Relaxed structures from a DFT study of the aqueous cleavage of the Ge-Si bond of GeH(SiH3)(OH)-SiH3 (a cluster model of SiGe) by OH⁻; 3 further explicit waters

They can include metastable forms and fragments. Learned potentials proposed many of the starting structures.

The reactants' complex (1 Ge, 15 H, 5 O and 2 Si atoms, charge -1, singlet), relaxed in B3LYP-D4 in a continuum of water:
23
pbc="F F F"
O 1.047 -0.245 0.265
Ge 0.354 1.353 -0.137
Si 0.288 1.579 -2.529
Si -1.85 1.516 0.812
O -0.546 -2.109 -0.643
O -1.556 -2.307 1.969
O 0.733 -0.898 2.759
O 3.134 -0.934 -1.15
H 0.081 -1.375 -0.322
H 1.25 2.475 0.466
H -0.401 2.834 -2.938
H -0.456 0.432 -3.118
H 1.655 1.589 -3.117
H -1.821 1.304 2.285
H -2.441 2.858 0.55
H -2.75 0.494 0.215
H -1.124 -1.675 -1.288
H -1.326 -2.299 1.012
H -0.805 -1.815 2.372
H 0.555 -0.079 3.245
H 0.885 -0.605 1.794
H 2.325 -0.659 -0.606
H 2.77 -1.433 -1.895

The products' complex (1 Ge, 15 H, 5 O and 2 Si atoms, charge -1, singlet), relaxed in B3LYP-D4 in a continuum of water:
23
pbc="F F F"
O 1.492 -2.376 1.827
Ge 0.854 -0.756 1.218
Si -1.243 -0.35 2.327
Si -0.539 3.065 -0.095
O 1.751 1.025 -2.019
O 1.48 -3.025 -1.763
O 0.663 -0.844 -0.528
O -1.831 -0.944 -1.33
H 0.841 -3.083 1.7
H 2.023 0.175 1.621
H -1.952 0.809 1.726
H -2.108 -1.552 2.205
H -1.023 -0.07 3.771
H 0.421 2.392 0.809
H -1.522 3.827 0.717
H 0.188 4.004 -0.985
H 1.037 1.32 -2.602
H 1.327 0.321 -1.432
H 1.174 -2.193 -1.285
H 1.247 -2.876 -2.691
H -1.258 2.06 -0.912
H -0.871 -0.895 -1.014
H -2.152 -0.033 -1.263

An intermediate (1 Ge, 15 H, 5 O and 2 Si atoms, charge -1, singlet), relaxed in B3LYP-D4 in a continuum of water:
23
pbc="F F F"
O 2.135 0.305 0.773
Ge 0.67 -0.134 -0.591
Si -0.669 1.771 -0.035
Si 2.095 -0.036 -2.507
O -0.888 -0.858 -1.792
O -1.628 -1.319 2.6
O -2.695 -1.498 -0.003
O 0.727 0.171 2.997
H 2.513 1.184 0.621
H 0.518 -1.468 0.16
H 0.115 2.837 0.648
H -1.806 1.407 0.851
H -1.247 2.359 -1.277
H 3.357 0.714 -2.256
H 2.467 -1.408 -2.951
H 1.392 0.624 -3.641
H -1.186 -0.204 -2.442
H -0.811 -0.774 2.632
H -1.92 -1.334 1.661
H -2.033 -1.261 -0.731
H -2.926 -2.424 -0.163
H 0.516 1.075 3.27
H 1.304 0.271 2.175

An intermediate (1 Ge, 15 H, 5 O and 2 Si atoms, charge -1, singlet), relaxed in B3LYP-D4 in a continuum of water:
23
pbc="F F F"
O -2.268 0.054 -0.355
Ge -1.387 -1.522 -0.517
Si -0.298 -1.664 -2.648
Si 2.484 -0.151 -0.528
O -0.168 -1.591 0.836
O -0.792 -0.087 3.001
O -0.29 2.465 2.177
O -0.454 2.127 -0.545
H -1.645 0.813 -0.481
H -2.447 -2.573 -0.152
H -1.326 -1.995 -3.672
H 0.318 -0.36 -2.991
H 0.728 -2.734 -2.632
H 2.132 1.205 -1.153
H 3.253 -0.69 -1.73
H 3.689 0.34 0.27
H 0.703 -1.202 0.498
H -0.558 -0.667 2.228
H -0.214 -0.38 3.722
H -1.01 3.019 2.514
H -0.481 1.554 2.521
H 0.405 1.735 -0.79
H -0.374 2.301 0.426
